Relaxed structures: I4/mmm In(001) on I-42m Zr3GeO8(001)

5 cells of In(001) on 2 of Zr3GeO8(001), with [2-10] along [110]; the film is strained by −4.2% and −4.2% in the plane and +8.5% along its normal. The learned potential PET-MAD placed the film on the substrate, for up to three pairs of terminations. DFT then relaxed up to 6 Å on each side of the interface, with the rest of the substrate held and the rest of the film rigid, and the same atoms of each slab alone.

The interface (Ge8In25O64Zr24), relaxed in r2SCAN+rVV10:
121
Lattice="5.0088 5.0088 0 -5.0088 5.0088 0 0 0 46.08" pbc="T T F"
O 1.163 1.177 6.706
O -1.17 3.853 6.707
O 3.839 3.853 6.707
O 1.163 6.186 6.706
Zr -0.005 2.514 7.665
Zr -2.511 5.018 7.664
Zr 2.498 5.018 7.664
Zr -0.005 7.523 7.665
O -1.504 1.508 8.556
O -3.507 3.511 8.555
O 1.502 3.511 8.555
O -1.504 6.517 8.556
O 1.074 1.077 9.382
O -1.073 3.934 9.382
O 1.074 6.085 9.382
O -1.073 8.943 9.382
Ge 0 0 10.293
Zr -2.505 2.506 10.269
Zr 2.503 2.506 10.269
Ge 0 5.009 10.293
O -1.078 1.078 11.205
O -3.929 3.932 11.205
O 1.079 3.932 11.205
O -1.078 6.087 11.205
O 1.519 1.519 11.948
O -1.519 3.49 11.948
O 3.49 3.49 11.948
O 1.519 6.528 11.948
Zr 0 2.504 12.9
Zr -2.504 5.009 12.9
Zr 2.504 5.009 12.9
Zr 0 7.513 12.9
O -0.985 0.985 13.851
O -4.023 4.023 13.851
O 0.985 4.023 13.851
O -0.985 5.994 13.851
O 1.435 1.435 14.576
O -1.435 3.573 14.576
O 3.573 3.573 14.576
O 1.435 6.444 14.576
Zr 0 0 15.513
Ge -2.504 2.504 15.513
Ge 2.504 2.504 15.513
Zr 0 5.009 15.513
O -1.435 1.435 16.45
O -3.573 3.573 16.45
O 1.435 3.573 16.45
O -1.435 6.444 16.45
O 0.986 0.986 17.175
O -0.986 4.023 17.175
O 4.023 4.023 17.175
O 0.986 5.994 17.175
Zr 0 2.504 18.127
Zr -2.504 5.009 18.127
Zr 2.504 5.009 18.127
Zr 0 7.513 18.127
O -1.519 1.519 19.079
O -3.49 3.49 19.079
O 1.519 3.49 19.079
O -1.519 6.528 19.079
O 1.069 1.069 19.804
O -1.069 3.94 19.804
O 3.94 3.94 19.804
O 1.069 6.078 19.804
Ge 0 0 20.741
Zr -2.504 2.504 20.741
Zr 2.504 2.504 20.741
Ge 0 5.009 20.741
O -1.066 1.071 21.665
O -3.937 3.937 21.657
O 1.066 3.938 21.664
O -1.071 6.08 21.658
O 1.523 1.525 22.428
O -1.526 3.485 22.428
O 3.48 3.488 22.432
O 1.523 6.533 22.431
Zr -2.51 5.004 23.349
Zr 0.002 2.505 23.352
Zr 2.498 5.007 23.379
Zr 0 7.515 23.363
O -1.001 1.018 24.284
O 0.953 4.032 24.277
O -4.053 4.063 24.254
O -1.004 5.995 24.261
O 3.572 3.643 25.122
O 1.379 6.425 25.119
O 1.403 1.448 25.166
O -1.464 3.614 25.167
Zr 0.003 0.039 25.948
Zr -0.055 5.013 25.947
Ge 2.511 2.541 26.061
Ge 2.443 7.522 26.06
O -1.327 6.464 26.816
O 1.272 8.609 26.815
O 1.414 3.687 26.867
O 3.537 6.378 26.868
In -0.04 7.529 29.145
In -1.068 4.468 29.198
In -4.014 5.584 29.195
In 1.919 3.604 29.263
In 3.014 6.451 29.259
In -0.039 2.521 31.724
In -3.006 3.551 31.658
In -2.081 6.502 31.658
In 4.008 4.478 31.927
In 0.927 5.576 31.933
In 2.009 3.549 34.459
In -0.997 4.55 34.459
In -4.002 5.552 34.459
In 3.01 6.554 34.459
In 0.005 7.556 34.459
In 0.003 2.539 36.983
In -3.003 3.541 36.983
In 4.01 4.543 36.983
In 1.004 5.545 36.983
In -2.001 6.546 36.983
In 2.006 3.544 39.494
In -1 4.545 39.494
In -4.005 5.547 39.494
In 3.007 6.549 39.494
In 0.002 7.551 39.494

The strained slab of I4/mmm In(001) alone (In25), relaxed in r2SCAN+rVV10:
25
Lattice="5.0088 5.0088 0 -5.0088 5.0088 0 0 0 24" pbc="T T F"
In 1.948 3.524 6.855
In -1.058 4.523 6.864
In -4.063 5.528 6.864
In 2.949 6.528 6.856
In -0.056 7.53 6.859
In -0.053 2.522 9.404
In -3.06 3.523 9.403
In 3.952 4.526 9.399
In 0.949 5.527 9.399
In -2.056 6.529 9.403
In 1.98 3.541 11.995
In -1.025 4.543 11.995
In -4.03 5.544 11.995
In 2.982 6.546 11.995
In -0.023 7.548 11.995
In -0.026 2.532 14.519
In -3.031 3.533 14.519
In 3.981 4.535 14.519
In 0.976 5.537 14.519
In -2.03 6.539 14.519
In 1.977 3.536 17.03
In -1.028 4.538 17.03
In -4.034 5.54 17.03
In 2.979 6.541 17.03
In -0.026 7.543 17.03

The interface (Ge8In25O64Zr24), relaxed in r2SCAN+rVV10:
121
Lattice="5.0088 5.0088 0 -5.0088 5.0088 0 0 0 46.08" pbc="T T F"
O -1.346 3.671 6.549
O 3.663 3.671 6.549
O 1.334 1.342 6.55
O 1.334 6.351 6.55
Ge 2.499 2.505 7.256
Ge 2.499 7.514 7.256
Zr -0.006 5.011 7.486
Zr 5.003 5.011 7.486
O 1.418 3.585 8.218
O -1.429 6.434 8.217
O 3.58 6.434 8.217
O 1.418 8.594 8.218
O 0.961 0.966 9.152
O -0.971 4.044 9.151
O 4.038 4.044 9.151
O 0.961 5.975 9.152
Zr -0.002 2.507 10.042
Zr -2.508 5.012 10.042
Zr 2.501 5.012 10.042
Zr -0.002 7.516 10.042
O -1.531 1.532 10.972
O -3.479 3.48 10.971
O 1.53 3.48 10.971
O -1.531 6.541 10.972
O 1.069 1.069 11.734
O -1.069 3.94 11.734
O 3.94 3.94 11.734
O 1.069 6.078 11.734
Ge 0 0 12.671
Zr -2.504 2.504 12.671
Zr 2.504 2.504 12.671
Ge 0 5.009 12.671
O -1.069 1.069 13.608
O -3.94 3.94 13.608
O 1.069 3.94 13.608
O -1.069 6.078 13.608
O 1.519 1.519 14.333
O -1.519 3.49 14.333
O 3.49 3.49 14.333
O 1.519 6.528 14.333
Zr 0 2.504 15.285
Zr -2.504 5.009 15.285
Zr 2.504 5.009 15.285
Zr 0 7.513 15.285
O -0.985 0.985 16.237
O -4.023 4.023 16.237
O 0.985 4.023 16.237
O -0.985 5.994 16.237
O 1.435 1.435 16.962
O -1.435 3.573 16.962
O 3.573 3.573 16.962
O 1.435 6.444 16.962
Zr 0 0 17.899
Ge -2.504 2.504 17.899
Ge 2.504 2.504 17.899
Zr 0 5.009 17.899
O -1.435 1.435 18.836
O -3.573 3.573 18.836
O 1.435 3.573 18.836
O -1.435 6.444 18.836
O 0.986 0.986 19.561
O -0.986 4.023 19.561
O 4.023 4.023 19.561
O 0.986 5.994 19.561
Zr 0 2.504 20.512
Zr -2.504 5.009 20.512
Zr 2.504 5.009 20.512
Zr 0 7.513 20.512
O -3.49 3.494 21.459
O 1.515 3.489 21.458
O -1.518 6.531 21.457
O 3.487 6.526 21.459
O -1.072 3.917 22.202
O 3.915 3.941 22.205
O -3.92 6.081 22.206
O 1.068 6.104 22.202
Ge -0.002 0.002 23.099
Ge -0.003 5.011 23.089
Zr -2.506 2.506 23.153
Zr 2.502 2.506 23.152
O -1.037 1.108 24.013
O 1.105 3.978 24.002
O -1.11 6.043 24.003
O 1.033 8.913 24.012
O -1.507 3.476 24.888
O 3.473 3.505 24.887
O -3.476 6.516 24.89
O 1.502 6.546 24.886
Zr -0.156 2.255 25.768
Zr 2.236 4.85 25.759
Zr -2.238 5.172 25.763
Zr 0.153 7.768 25.766
O 0.903 3.71 26.671
O -3.718 4.119 26.702
O 3.712 5.904 26.701
O -0.905 6.315 26.671
In -3.585 4.525 29.218
In 3.526 5.511 29.218
In 2.473 2.51 29.285
In -0.635 3.521 29.442
In 0.567 6.519 29.443
In 1.491 4.535 31.822
In -1.55 5.522 31.838
In 0.508 1.541 31.943
In -0.557 8.524 31.944
In 2.482 7.533 31.972
In 2.606 2.765 34.552
In -0.399 3.766 34.552
In -3.404 4.768 34.552
In 3.608 5.77 34.552
In 0.603 6.772 34.552
In 0.6 1.755 37.075
In -2.405 2.757 37.075
In 1.602 4.761 37.075
In -1.403 5.762 37.075
In -0.402 8.768 37.075
In 2.603 2.76 39.586
In -0.402 3.762 39.586
In -3.408 4.763 39.586
In 3.605 5.765 39.586
In 0.599 6.767 39.586
